Relaxed structures: Fm-3m PaN(100) on F-43m BAs(110)

4 cells of PaN(100) on 3 of BAs(110), with [001] along [001]; the film is strained by +2.7% and −3.1% in the plane and +0.6% along its normal. The learned potential PET-MAD placed the film on the substrate, for up to three pairs of terminations. DFT then relaxed up to 6 Å on each side of the interface, with the rest of the substrate held and the rest of the film rigid, and the same atoms of each slab alone.

The interface (42 As, 42 B, 20 N and 20 Pa atoms), relaxed in r2SCAN+rVV10:
124
Lattice="0 4.7805 0 -10.1409 0 0 0 0 48" pbc="T T F"
As -6.764 1.116 6.709
As -3.384 1.116 6.709
As -0.003 1.116 6.709
B -8.454 2.119 7.236
B -5.073 2.119 7.236
B -1.693 2.119 7.236
B -6.762 4.776 8.535
B -3.381 4.776 8.535
B -0.001 4.776 8.535
As -8.451 3.611 8.551
As -5.071 3.611 8.551
As -1.69 3.611 8.551
As -10.138 1.188 10.237
As -6.758 1.188 10.237
As -3.378 1.188 10.237
B -8.448 2.383 10.253
B -5.068 2.383 10.253
B -1.688 2.383 10.253
B -6.761 0 11.929
B -3.38 0 11.929
B 0 0 11.929
As -8.451 3.585 11.929
As -5.07 3.585 11.929
As -1.69 3.585 11.929
As -6.761 1.195 13.619
As -3.38 1.195 13.619
As 0 1.195 13.619
B -8.451 2.39 13.619
B -5.07 2.39 13.619
B -1.69 2.39 13.619
B -6.761 0 15.309
B -3.38 0 15.309
B 0 0 15.309
As -8.451 3.585 15.309
As -5.07 3.585 15.309
As -1.69 3.585 15.309
As -6.761 1.195 16.999
As -3.38 1.195 16.999
As 0 1.195 16.999
B -8.451 2.39 16.999
B -5.07 2.39 16.999
B -1.69 2.39 16.999
B -6.761 0 18.689
B -3.38 0 18.689
B 0 0 18.689
As -8.451 3.585 18.689
As -5.07 3.585 18.689
As -1.69 3.585 18.689
As -6.761 1.195 20.38
As -3.38 1.195 20.38
As 0 1.195 20.38
B -8.451 2.39 20.38
B -5.07 2.39 20.38
B -1.69 2.39 20.38
B -6.761 0 22.07
B -3.38 0 22.07
B 0 0 22.07
As -8.451 3.585 22.07
As -5.07 3.585 22.07
As -1.69 3.585 22.07
As -6.761 1.195 23.76
As -3.38 1.195 23.76
As 0 1.195 23.76
B -8.451 2.39 23.76
B -5.07 2.39 23.76
B -1.69 2.39 23.76
As -5.077 3.587 25.428
As -1.681 3.587 25.442
B -3.374 4.776 25.446
As -8.45 3.575 25.455
B -6.762 4.772 25.454
B -0.001 4.778 25.457
As -3.383 1.219 27.129
B -8.446 2.357 27.116
B -5.08 2.369 27.075
B -1.689 2.409 27.126
As -10.136 1.186 27.185
As -6.763 1.153 27.19
As -4.957 3.541 28.731
As -1.791 3.619 28.822
B -10.053 0.026 28.891
B -3.447 0.165 28.883
As -8.447 3.468 28.857
B -6.786 0.001 28.951
Pa -8.164 1.616 31.18
Pa -3.1 1.714 31.166
Pa -0.502 4.073 31.282
Pa -5.648 4.151 31.287
N -5.612 1.743 31.592
N -0.56 1.693 31.599
N -8.179 4.106 31.66
N -3.123 4.078 31.66
N -8.157 1.673 33.733
N -3.089 1.715 33.711
N -5.628 4.097 33.777
N -0.555 4.08 33.769
Pa -5.625 1.711 33.881
Pa -0.553 1.69 33.879
Pa -8.159 4.069 33.894
Pa -3.092 4.101 33.879
Pa -8.16 1.696 36.339
N -5.625 1.696 36.339
Pa -3.09 1.696 36.339
N -0.555 1.696 36.339
N -8.16 4.086 36.339
Pa -5.625 4.086 36.339
N -3.09 4.086 36.339
Pa -0.555 4.086 36.339
Pa -5.627 1.691 38.8
Pa -0.557 1.691 38.8
Pa -8.162 4.081 38.8
Pa -3.092 4.081 38.8
N -8.174 1.696 38.901
N -3.104 1.696 38.901
N -5.639 4.086 38.901
N -0.568 4.086 38.901
Pa -8.169 1.693 41.204
Pa -3.099 1.693 41.204
Pa -5.634 4.083 41.204
Pa -0.564 4.083 41.204
N -5.678 1.694 41.263
N -0.608 1.694 41.263
N -8.213 4.085 41.263
N -3.143 4.085 41.263

The strained slab of Fm-3m PaN(100) alone (20 N and 20 Pa atoms), relaxed in r2SCAN+rVV10:
40
Lattice="0 4.7805 0 -10.1409 0 0 0 0 23.04" pbc="T T F"
N -5.449 1.717 6.522
N -0.378 1.717 6.522
N -7.984 4.107 6.522
N -2.913 4.107 6.522
Pa -7.985 1.716 6.63
Pa -2.915 1.716 6.63
Pa -5.45 4.107 6.63
Pa -0.38 4.107 6.63
N -7.986 1.716 9.03
N -2.916 1.716 9.03
N -5.451 4.107 9.03
N -0.38 4.107 9.03
Pa -5.45 1.716 9.05
Pa -0.38 1.716 9.05
Pa -7.985 4.107 9.05
Pa -2.915 4.107 9.05
Pa -7.987 1.716 11.517
N -5.452 1.716 11.517
Pa -2.917 1.716 11.517
N -0.382 1.716 11.517
N -7.987 4.106 11.517
Pa -5.452 4.106 11.517
N -2.917 4.106 11.517
Pa -0.382 4.106 11.517
Pa -5.454 1.71 13.977
Pa -0.384 1.71 13.977
Pa -7.989 4.1 13.977
Pa -2.919 4.1 13.977
N -8.001 1.715 14.079
N -2.931 1.715 14.079
N -5.466 4.106 14.079
N -0.396 4.106 14.079
Pa -7.997 1.713 16.382
N -5.505 1.714 16.441
Pa -2.926 1.713 16.382
N -0.435 1.714 16.441
N -8.04 4.104 16.441
Pa -5.461 4.103 16.382
N -2.97 4.104 16.441
Pa -0.391 4.103 16.382
